Relaxed structures: C2/m In2Ge2O7(110) on C2/m Y2Si2O7(110)

1 cell of In2Ge2O7(110) on 1 of Y2Si2O7(110), with [001] along [001]; the film is strained by +2.2% and −4.5% in the plane and +1.3% along its normal. The learned potential PET-MAD placed the film on the substrate, for up to three pairs of terminations. DFT then relaxed up to 6 Å on each side of the interface, with the rest of the substrate held and the rest of the film rigid, and the same atoms of each slab alone.

The interface (8 Ge, 8 In, 56 O, 8 Si and 8 Y atoms), relaxed in r2SCAN+rVV10:
88
Lattice="4.7177 0 0 -0.6992 5.6056 0 0 0 56" pbc="T T F"
O 4.326 2.728 7.051
O 2.838 0.401 7.312
Y 1.137 4.125 7.663
Si 3.5 1.703 7.995
O 2.367 2.684 8.723
O 4.453 1.182 9.253
O 0.442 4.527 9.665
Si 0.263 0.114 10.372
Y 1.892 3.091 10.866
O 3.042 5.031 11.164
O 1.179 1.02 11.372
O 3.34 2.363 12.516
O 0.746 4.017 12.545
Y 2.62 0.287 12.944
Si 4.264 3.362 13.417
O 3.34 4.506 14.125
O 0.261 2.48 14.591
O 1.9 0.454 15.058
Si 0.976 1.598 15.766
Y 2.62 4.674 16.239
O 4.494 0.944 16.638
O 1.9 2.597 16.667
O 4.039 3.926 17.899
O 1.445 5.58 17.929
Y 3.319 1.849 18.328
Si 0.246 4.925 18.8
O 0.021 0.463 19.509
O 0.96 4.043 19.975
O 2.599 2.017 20.441
Si 1.675 3.161 21.15
Y 4.019 0.631 21.622
O 0.475 2.506 22.021
O 2.599 4.16 22.05
O 2.851 1.522 23.322
O 0.03 5.489 23.295
Y 4.01 3.417 23.71
Si 1.645 0.888 24.198
O 0.716 2.05 24.866
O 2.33 0.047 25.424
O 3.258 3.591 25.808
Si 2.357 4.721 26.566
Y -0.032 2.171 26.97
O 1.173 4.037 27.441
O 3.996 0.103 27.458
O 1.368 1.352 28.576
O 3.609 3.15 28.637
In -0.023 4.976 29.034
Ge 2.271 2.515 29.535
O 1.315 3.781 30.269
O 2.858 1.704 30.926
O 4.029 5.121 31.05
Ge 3.816 0.694 31.953
In 0.698 3.819 32.318
O 0.051 1.852 32.847
O 1.862 5.548 32.895
O 2.072 2.996 33.846
O -0.428 4.862 33.833
In 1.411 1.031 34.374
Ge 2.995 4.164 34.766
O 2.064 5.382 35.611
O 3.759 3.237 36.002
O 0.733 1.089 36.391
Ge -0.197 2.307 37.237
In 1.386 5.44 37.628
O 3.226 1.608 38.17
O 0.726 3.476 38.157
O 0.949 0.879 39.15
O 2.749 4.618 39.163
In 2.088 2.654 39.691
Ge 4.372 0.181 40.084
O 3.44 1.399 40.928
O -0.282 4.86 41.32
O 1.41 2.712 41.708
Ge 0.48 3.929 42.554
In 2.763 1.457 42.946
O 3.903 3.231 43.487
O 1.403 5.098 43.474
O 4.168 0.637 44.389
O 1.706 2.431 44.586
In 2.782 4.309 45.008
Ge 0.332 1.751 45.41
O 4.188 3.08 46.147
O 0.717 0.667 46.715
O 2.248 4.606 47.083
Ge 1.83 0.102 47.941
In 3.553 3.26 48.125
O 2.629 1.493 48.653
O 0.205 4.585 48.936

The strained slab of C2/m In2Ge2O7(110) alone (8 Ge, 8 In and 28 O atoms), relaxed in r2SCAN+rVV10:
44
Lattice="4.7177 0 0 -0.6992 5.6056 0 0 0 33.6" pbc="T T F"
O 3.268 3.508 6.531
O 1.545 0.992 6.826
In -0.082 4.831 7.335
Ge 2.34 2.389 7.529
O 1.218 3.491 8.383
O 3.452 1.844 8.765
O 3.997 5.021 9.307
Ge 3.831 0.739 10.054
In 0.677 3.782 10.455
O 2.456 0.055 10.874
O -0.003 1.85 11.079
O 2.066 2.997 11.986
O -0.434 4.863 11.973
In 1.405 1.032 12.514
Ge 2.989 4.165 12.906
O 2.058 5.383 13.751
O 3.753 3.238 14.142
O 0.727 1.09 14.531
Ge -0.203 2.308 15.377
In 1.38 5.441 15.768
O 3.22 1.609 16.31
O 0.72 3.477 16.297
O 0.943 0.88 17.29
O 2.743 4.619 17.303
In 2.083 2.655 17.831
Ge 4.366 0.182 18.224
O 3.434 1.4 19.068
O -0.288 4.861 19.46
O 1.404 2.713 19.848
Ge 0.474 3.93 20.695
In 2.757 1.458 21.086
O 3.897 3.232 21.628
O 1.397 5.099 21.614
O 4.162 0.638 22.529
O 1.7 2.432 22.726
In 2.776 4.31 23.148
Ge 0.326 1.752 23.549
O 4.182 3.081 24.287
O 0.711 0.668 24.855
O 2.242 4.607 25.223
Ge 1.824 0.103 26.081
In 3.547 3.261 26.265
O 2.623 1.494 26.793
O 0.199 4.586 27.076
